Relaxed crystal structures

Cs3SnTe3 (C2/c), relaxed in HSEsol:
{"group": "C2/c", "cell": {"a": 17.402, "b": 14.413, "c": 10.285, "beta": 97.05}, "sites": [["Cs", "4e", 0, 0.0876, 0.25], ["Cs", "4e", 0, 0.3976, 0.25], ["Cs", "8f", 0.0919, 0.3024, 0.6328], ["Cs", "8f", 0.2215, 0.021, 0.699], ["Sn", "8f", 0.1759, 0.2581, 0.0446], ["Te", "8f", 0.0804, 0.1259, 0.9253], ["Te", "8f", 0.1157, 0.4294, 0.9732], ["Te", "8f", 0.1869, 0.2371, 0.3114]]}

Cs12TiSn3Te12 (P1), relaxed in HSEsol:
{"group": "P1", "cell": {"a": 11.275, "b": 11.28, "c": 10.257, "alpha": 95.53, "beta": 95.4, "gamma": 79.04}, "sites": [["Cs", "1a", 0.9124, 0.0876, 0.25], ["Cs", "1a", 0.0867, 0.9188, 0.7555], ["Cs", "1a", 0.5897, 0.4042, 0.2482], ["Cs", "1a", 0.391, 0.6119, 0.7531], ["Cs", "1a", 0.7897, 0.4085, 0.6271], ["Cs", "1a", 0.5998, 0.2204, 0.8677], ["Cs", "1a", 0.2043, 0.6114, 0.3661], ["Cs", "1a", 0.389, 0.7943, 0.1341], ["Cs", "1a", 0.1975, 0.2539, 0.7023], ["Cs", "1a", 0.7591, 0.8076, 0.8063], ["Cs", "1a", 0.8025, 0.7644, 0.3099], ["Cs", "1a", 0.2441, 0.207, 0.1993], ["Ti", "1a", 0.9026, 0.4327, 0.0482], ["Sn", "1a", 0.5656, 0.0888, 0.4582], ["Sn", "1a", 0.0679, 0.5624, 0.9589], ["Sn", "1a", 0.4337, 0.9248, 0.5482], ["Te", "1a", 0.9539, 0.2249, 0.929], ["Te", "1a", 0.7934, 0.0569, 0.5795], ["Te", "1a", 0.0423, 0.796, 0.0756], ["Te", "1a", 0.2058, 0.9623, 0.4289], ["Te", "1a", 0.6939, 0.5497, 0.9744], ["Te", "1a", 0.4509, 0.3204, 0.5283], ["Te", "1a", 0.3095, 0.4617, 0.0261], ["Te", "1a", 0.5442, 0.6921, 0.4756], ["Te", "1a", 0.9415, 0.4249, 0.297], ["Te", "1a", 0.5769, 0.0527, 0.1908], ["Te", "1a", 0.0498, 0.587, 0.6901], ["Te", "1a", 0.4234, 0.9587, 0.8158]]}

Cs24Sn7Sb2Te23 (P1), relaxed in HSEsol:
{"group": "P1", "cell": {"a": 17.416, "b": 14.446, "c": 10.294, "alpha": 89.9, "beta": 97.07, "gamma": 90.06}, "sites": [["Cs", "1a", 0, 0.0876, 0.25], ["Cs", "1a", 0, 0.9144, 0.7468], ["Cs", "1a", 0.5053, 0.5926, 0.2421], ["Cs", "1a", 0.5042, 0.4174, 0.7413], ["Cs", "1a", 0.0002, 0.4039, 0.2463], ["Cs", "1a", -0.0001, 0.6109, 0.7429], ["Cs", "1a", 0.5077, 0.8947, 0.2554], ["Cs", "1a", 0.506, 0.1006, 0.7415], ["Cs", "1a", 0.0885, 0.3107, 0.6263], ["Cs", "1a", 0.9047, 0.3115, 0.8658], ["Cs", "1a", 0.9083, 0.7033, 0.362], ["Cs", "1a", 0.0917, 0.705, 0.1317], ["Cs", "1a", 0.5988, 0.8046, 0.6324], ["Cs", "1a", 0.4168, 0.7998, 0.862], ["Cs", "1a", 0.4171, 0.198, 0.3605], ["Cs", "1a", 0.5998, 0.1955, 0.1217], ["Cs", "1a", 0.2236, 0.0196, 0.6989], ["Cs", "1a", 0.7777, 0.0225, 0.7973], ["Cs", "1a", 0.7756, 0.9777, 0.2846], ["Cs", "1a", 0.2265, 0.9785, 0.2006], ["Cs", "1a", 0.7228, 0.5294, 0.6841], ["Cs", "1a", 0.2824, 0.5276, 0.7941], ["Cs", "1a", 0.2842, 0.4869, 0.3024], ["Cs", "1a", 0.7256, 0.485, 0.1865], ["Sb", "1a", 0.1833, 0.2626, 0.0381], ["Sn", "1a", 0.8281, 0.2623, 0.4534], ["Sn", "1a", 0.8226, 0.7449, 0.956], ["Sn", "1a", 0.1794, 0.7444, 0.5426], ["Sn", "1a", 0.6706, 0.771, 0.0382], ["Sn", "1a", 0.3264, 0.7611, 0.4499], ["Sn", "1a", 0.3337, 0.2423, 0.9423], ["Sn", "1a", 0.6785, 0.2468, 0.5366], ["Te", "1a", 0.0824, 0.1369, 0.9232], ["Te", "1a", 0.9236, 0.1312, 0.5761], ["Te", "1a", 0.923, 0.8775, 0.0703], ["Te", "1a", 0.0842, 0.8771, 0.4249], ["Te", "1a", 0.5879, 0.6231, 0.9215], ["Te", "1a", 0.4232, 0.6298, 0.567], ["Te", "1a", 0.4191, 0.377, 0.068], ["Te", "1a", 0.5832, 0.3776, 0.4138], ["Te", "1a", 0.1205, 0.4311, 0.9726], ["Te", "1a", 0.8882, 0.4332, 0.525], ["Te", "1a", 0.8923, 0.5749, 0.0241], ["Te", "1a", 0.1192, 0.5732, 0.4711], ["Sb", "1a", 0.6107, 0.939, 0.9672], ["Te", "1a", 0.3832, 0.9334, 0.5202], ["Te", "1a", 0.3865, 0.0724, 0.0173], ["Te", "1a", 0.6196, 0.0762, 0.4643], ["Te", "1a", 0.1938, 0.2414, 0.3032], ["Te", "1a", 0.8192, 0.2407, 0.1875], ["Te", "1a", 0.8186, 0.7662, 0.6876], ["Te", "1a", 0.1902, 0.765, 0.8095], ["Te", "1a", 0.6899, 0.7348, 0.3065], ["Te", "1a", 0.3142, 0.7397, 0.1831], ["Te", "1a", 0.3091, 0.2669, 0.6786], ["Te", "1a", 0.6878, 0.2693, 0.8022]]}

Cs24Sn7P2Te23 (P1), relaxed in HSEsol:
{"group": "P1", "cell": {"a": 17.296, "b": 14.438, "c": 10.233, "alpha": 89.7, "beta": 97.1, "gamma": 90.15}, "sites": [["Cs", "1a", 0.002, 0.0876, 0.25], ["Cs", "1a", 0.004, 0.9156, 0.7509], ["Cs", "1a", 0.5069, 0.5918, 0.2429], ["Cs", "1a", 0.5053, 0.4124, 0.7475], ["Cs", "1a", 0.0035, 0.4037, 0.2434], ["Cs", "1a", 0.0041, 0.6087, 0.7463], ["Cs", "1a", 0.5111, 0.9013, 0.2364], ["Cs", "1a", 0.5155, 0.0839, 0.7658], ["Cs", "1a", 0.0918, 0.3085, 0.6219], ["Cs", "1a", 0.9087, 0.307, 0.8666], ["Cs", "1a", 0.9094, 0.7046, 0.3643], ["Cs", "1a", 0.0934, 0.7069, 0.1351], ["Cs", "1a", 0.6024, 0.8042, 0.6316], ["Cs", "1a", 0.4245, 0.7993, 0.8637], ["Cs", "1a", 0.4173, 0.1958, 0.3733], ["Cs", "1a", 0.5965, 0.2004, 0.128], ["Cs", "1a", 0.231, 0.0166, 0.7016], ["Cs", "1a", 0.7727, 0.0144, 0.8043], ["Cs", "1a", 0.7723, 0.9787, 0.2745], ["Cs", "1a", 0.2255, 0.9744, 0.2008], ["Cs", "1a", 0.726, 0.5275, 0.6879], ["Cs", "1a", 0.2886, 0.5278, 0.7984], ["Cs", "1a", 0.2874, 0.4854, 0.3072], ["Cs", "1a", 0.7281, 0.4868, 0.1915], ["P", "1a", 0.1855, 0.2599, 0.0344], ["Sn", "1a", 0.83, 0.2605, 0.4563], ["Sn", "1a", 0.8243, 0.7451, 0.956], ["Sn", "1a", 0.1832, 0.7437, 0.5448], ["Sn", "1a", 0.6692, 0.7751, 0.0316], ["Sn", "1a", 0.3311, 0.7597, 0.4501], ["Sn", "1a", 0.3233, 0.2445, 0.9518], ["Sn", "1a", 0.68, 0.2446, 0.5416], ["Te", "1a", 0.0972, 0.1444, 0.9271], ["Te", "1a", 0.9251, 0.128, 0.5791], ["Te", "1a", 0.9252, 0.8786, 0.072], ["Te", "1a", 0.0862, 0.8767, 0.4292], ["Te", "1a", 0.5904, 0.6212, 0.921], ["Te", "1a", 0.4277, 0.6285, 0.5702], ["Te", "1a", 0.416, 0.3752, 0.0747], ["Te", "1a", 0.585, 0.3767, 0.4184], ["Te", "1a", 0.1334, 0.4135, 0.9738], ["Te", "1a", 0.8915, 0.4314, 0.5259], ["Te", "1a", 0.8947, 0.575, 0.0267], ["Te", "1a", 0.121, 0.573, 0.472], ["P", "1a", 0.6152, 0.9226, 0.9611], ["Te", "1a", 0.3908, 0.9315, 0.5179], ["Te", "1a", 0.38, 0.0752, 0.0258], ["Te", "1a", 0.6193, 0.0745, 0.4691], ["Te", "1a", 0.1974, 0.2402, 0.2739], ["Te", "1a", 0.8192, 0.2403, 0.1882], ["Te", "1a", 0.8239, 0.7649, 0.6863], ["Te", "1a", 0.1948, 0.7632, 0.8137], ["Te", "1a", 0.6897, 0.7384, 0.3024], ["Te", "1a", 0.3169, 0.7381, 0.1817], ["Te", "1a", 0.3089, 0.2666, 0.6855], ["Te", "1a", 0.6906, 0.2653, 0.8092]]}

Cs24Sn7As2Te23 (P1), relaxed in HSEsol:
{"group": "P1", "cell": {"a": 17.339, "b": 14.415, "c": 10.241, "alpha": 89.86, "beta": 97.12, "gamma": 90.04}, "sites": [["Cs", "1a", 0.001, 0.0876, 0.25], ["Cs", "1a", 0.002, 0.9148, 0.7508], ["Cs", "1a", 0.5057, 0.592, 0.2426], ["Cs", "1a", 0.5045, 0.4143, 0.7444], ["Cs", "1a", 0.002, 0.4022, 0.2442], ["Cs", "1a", 0.0022, 0.6091, 0.7457], ["Cs", "1a", 0.5092, 0.898, 0.2432], ["Cs", "1a", 0.5115, 0.089, 0.7584], ["Cs", "1a", 0.0897, 0.3095, 0.6242], ["Cs", "1a", 0.9065, 0.3094, 0.8665], ["Cs", "1a", 0.9082, 0.7019, 0.3639], ["Cs", "1a", 0.0922, 0.7037, 0.1343], ["Cs", "1a", 0.6005, 0.8055, 0.6325], ["Cs", "1a", 0.421, 0.8007, 0.8631], ["Cs", "1a", 0.4165, 0.1944, 0.3686], ["Cs", "1a", 0.5982, 0.1924, 0.1253], ["Cs", "1a", 0.2259, 0.0175, 0.6989], ["Cs", "1a", 0.7744, 0.0174, 0.8056], ["Cs", "1a", 0.7751, 0.9767, 0.2835], ["Cs", "1a", 0.2229, 0.9751, 0.1995], ["Cs", "1a", 0.7235, 0.5286, 0.685], ["Cs", "1a", 0.2863, 0.5277, 0.7976], ["Cs", "1a", 0.2858, 0.4851, 0.3045], ["Cs", "1a", 0.7255, 0.4847, 0.1875], ["As", "1a", 0.1852, 0.2606, 0.0358], ["Sn", "1a", 0.8285, 0.2604, 0.4554], ["Sn", "1a", 0.8227, 0.7448, 0.9562], ["Sn", "1a", 0.1811, 0.7433, 0.5444], ["Sn", "1a", 0.6688, 0.7749, 0.0344], ["Sn", "1a", 0.3285, 0.7601, 0.4497], ["Sn", "1a", 0.3278, 0.2426, 0.9468], ["Sn", "1a", 0.6787, 0.2446, 0.5401], ["Te", "1a", 0.0903, 0.1423, 0.925], ["Te", "1a", 0.9239, 0.1285, 0.5789], ["Te", "1a", 0.9243, 0.8769, 0.0729], ["Te", "1a", 0.0837, 0.8755, 0.4277], ["Te", "1a", 0.5884, 0.623, 0.9205], ["Te", "1a", 0.4256, 0.6292, 0.5691], ["Te", "1a", 0.4179, 0.3736, 0.073], ["Te", "1a", 0.5832, 0.3754, 0.4151], ["Te", "1a", 0.1285, 0.4207, 0.9742], ["Te", "1a", 0.8892, 0.4319, 0.5249], ["Te", "1a", 0.8923, 0.5739, 0.025], ["Te", "1a", 0.1204, 0.5717, 0.4726], ["As", "1a", 0.6132, 0.9297, 0.9644], ["Te", "1a", 0.3867, 0.9327, 0.5182], ["Te", "1a", 0.3794, 0.0718, 0.0218], ["Te", "1a", 0.6193, 0.0734, 0.4693], ["Te", "1a", 0.1957, 0.2401, 0.2862], ["Te", "1a", 0.8183, 0.239, 0.1878], ["Te", "1a", 0.8213, 0.7654, 0.6866], ["Te", "1a", 0.1929, 0.7637, 0.8129], ["Te", "1a", 0.689, 0.7366, 0.3042], ["Te", "1a", 0.315, 0.7384, 0.1815], ["Te", "1a", 0.3082, 0.2661, 0.6817], ["Te", "1a", 0.6887, 0.267, 0.8073]]}

Cs24Sn7Sb2Te23 (P1), no spin, relaxed in HSEsol:
{"group": "P1", "cell": {"a": 17.412, "b": 14.442, "c": 10.275, "alpha": 89.96, "beta": 97.08, "gamma": 90.05}, "sites": [["Cs", "1a", 0, 0.0876, 0.25], ["Cs", "1a", 0.0004, 0.9122, 0.7467], ["Cs", "1a", 0.5056, 0.5914, 0.2472], ["Cs", "1a", 0.5038, 0.413, 0.7404], ["Cs", "1a", -0.0008, 0.4035, 0.2457], ["Cs", "1a", -0.0005, 0.6092, 0.7439], ["Cs", "1a", 0.5051, 0.8917, 0.2453], ["Cs", "1a", 0.506, 0.0953, 0.7449], ["Cs", "1a", 0.0889, 0.3118, 0.6265], ["Cs", "1a", 0.9038, 0.3107, 0.8662], ["Cs", "1a", 0.907, 0.7011, 0.3625], ["Cs", "1a", 0.0905, 0.7028, 0.1321], ["Cs", "1a", 0.598, 0.8006, 0.632], ["Cs", "1a", 0.4148, 0.8037, 0.8603], ["Cs", "1a", 0.4156, 0.1932, 0.362], ["Cs", "1a", 0.5988, 0.1956, 0.1242], ["Cs", "1a", 0.222, 0.0184, 0.6946], ["Cs", "1a", 0.7801, 0.0198, 0.7934], ["Cs", "1a", 0.7778, 0.9755, 0.2864], ["Cs", "1a", 0.2221, 0.9748, 0.1986], ["Cs", "1a", 0.7219, 0.5267, 0.6924], ["Cs", "1a", 0.2884, 0.5299, 0.8058], ["Cs", "1a", 0.2857, 0.4852, 0.3067], ["Cs", "1a", 0.7232, 0.4831, 0.1874], ["Sb", "1a", 0.1832, 0.2601, 0.0388], ["Sn", "1a", 0.8274, 0.2599, 0.454], ["Sn", "1a", 0.8218, 0.7456, 0.9567], ["Sn", "1a", 0.1782, 0.7435, 0.5419], ["Sn", "1a", 0.667, 0.7484, 0.0349], ["Sn", "1a", 0.3249, 0.7596, 0.4474], ["Sn", "1a", 0.3332, 0.2412, 0.9428], ["Sn", "1a", 0.6778, 0.242, 0.5372], ["Te", "1a", 0.0813, 0.1363, 0.9217], ["Te", "1a", 0.9245, 0.1299, 0.5766], ["Te", "1a", 0.9232, 0.8779, 0.07], ["Te", "1a", 0.0814, 0.8751, 0.4241], ["Sb", "1a", 0.5746, 0.6182, 0.9141], ["Te", "1a", 0.4226, 0.6325, 0.5719], ["Te", "1a", 0.4208, 0.3729, 0.07], ["Te", "1a", 0.5824, 0.3724, 0.414], ["Te", "1a", 0.1229, 0.4296, 0.9737], ["Te", "1a", 0.8867, 0.4312, 0.5255], ["Te", "1a", 0.8906, 0.5747, 0.0247], ["Te", "1a", 0.1188, 0.5715, 0.4715], ["Te", "1a", 0.621, 0.9312, 0.972], ["Te", "1a", 0.3827, 0.9329, 0.5144], ["Te", "1a", 0.3807, 0.0693, 0.018], ["Te", "1a", 0.6189, 0.0709, 0.4645], ["Te", "1a", 0.1934, 0.2394, 0.3042], ["Te", "1a", 0.8179, 0.2384, 0.1874], ["Te", "1a", 0.8183, 0.765, 0.6874], ["Te", "1a", 0.1897, 0.7644, 0.8095], ["Te", "1a", 0.6895, 0.7386, 0.3082], ["Te", "1a", 0.3125, 0.7375, 0.1799], ["Te", "1a", 0.3088, 0.2649, 0.679], ["Te", "1a", 0.6871, 0.2626, 0.8036]]}

Cs24Sn7As2Te22Se (P1), no spin, relaxed in HSEsol:
{"group": "P1", "cell": {"a": 17.312, "b": 14.401, "c": 10.22, "alpha": 89.67, "beta": 97.04, "gamma": 89.88}, "sites": [["Cs", "1a", 0.001, 0.0876, 0.25], ["Cs", "1a", -0.0024, 0.9133, 0.7628], ["Cs", "1a", 0.4969, 0.5898, 0.2769], ["Cs", "1a", 0.4937, 0.4212, 0.7501], ["Cs", "1a", -0.001, 0.4015, 0.2602], ["Cs", "1a", -0.0018, 0.6053, 0.7589], ["Cs", "1a", 0.4963, 0.8924, 0.2663], ["Cs", "1a", 0.4969, 0.0964, 0.7595], ["Cs", "1a", 0.0865, 0.3055, 0.6378], ["Cs", "1a", 0.9064, 0.2999, 0.8798], ["Cs", "1a", 0.909, 0.6991, 0.3789], ["Cs", "1a", 0.0922, 0.7033, 0.148], ["Cs", "1a", 0.5811, 0.7935, 0.6473], ["Cs", "1a", 0.4034, 0.7901, 0.8764], ["Cs", "1a", 0.4088, 0.1924, 0.3797], ["Cs", "1a", 0.5905, 0.1963, 0.1391], ["Cs", "1a", 0.217, 0.0165, 0.7204], ["Cs", "1a", 0.7712, 0.0177, 0.8035], ["Cs", "1a", 0.7785, 0.977, 0.3141], ["Cs", "1a", 0.2246, 0.9699, 0.2303], ["Cs", "1a", 0.7168, 0.5222, 0.706], ["Cs", "1a", 0.278, 0.5287, 0.8], ["Cs", "1a", 0.2829, 0.4844, 0.3307], ["Cs", "1a", 0.7213, 0.4801, 0.2125], ["As", "1a", 0.1765, 0.2563, 0.0424], ["Sn", "1a", 0.8236, 0.2572, 0.4677], ["Sn", "1a", 0.822, 0.7423, 0.9658], ["Sn", "1a", 0.1789, 0.7435, 0.553], ["Sn", "1a", 0.6742, 0.7559, 0.0612], ["Sn", "1a", 0.3357, 0.7441, 0.4796], ["Sn", "1a", 0.3212, 0.2416, 0.9598], ["Sn", "1a", 0.6739, 0.2397, 0.5537], ["Se", "1a", 0.0917, 0.1471, 0.9413], ["Te", "1a", 0.9217, 0.1246, 0.5854], ["Te", "1a", 0.9171, 0.8759, 0.0845], ["Te", "1a", 0.0763, 0.8764, 0.4404], ["Te", "1a", 0.5803, 0.6216, 0.9452], ["As", "1a", 0.4204, 0.6225, 0.5932], ["Te", "1a", 0.4096, 0.3743, 0.084], ["Te", "1a", 0.5778, 0.3707, 0.4298], ["Te", "1a", 0.1203, 0.4171, 0.9818], ["Te", "1a", 0.8826, 0.4285, 0.54], ["Te", "1a", 0.885, 0.5713, 0.0385], ["Te", "1a", 0.1115, 0.5716, 0.4828], ["Te", "1a", 0.612, 0.9268, 0.9871], ["Te", "1a", 0.3779, 0.929, 0.5411], ["Te", "1a", 0.3745, 0.0708, 0.0368], ["Te", "1a", 0.6144, 0.0688, 0.482], ["Te", "1a", 0.1885, 0.2377, 0.2939], ["Te", "1a", 0.813, 0.2365, 0.1994], ["Te", "1a", 0.8095, 0.763, 0.6972], ["Te", "1a", 0.1798, 0.7621, 0.824], ["Te", "1a", 0.6876, 0.7367, 0.3301], ["Te", "1a", 0.3123, 0.7356, 0.2042], ["Te", "1a", 0.3041, 0.2629, 0.6935], ["Te", "1a", 0.6838, 0.2629, 0.8211]]}
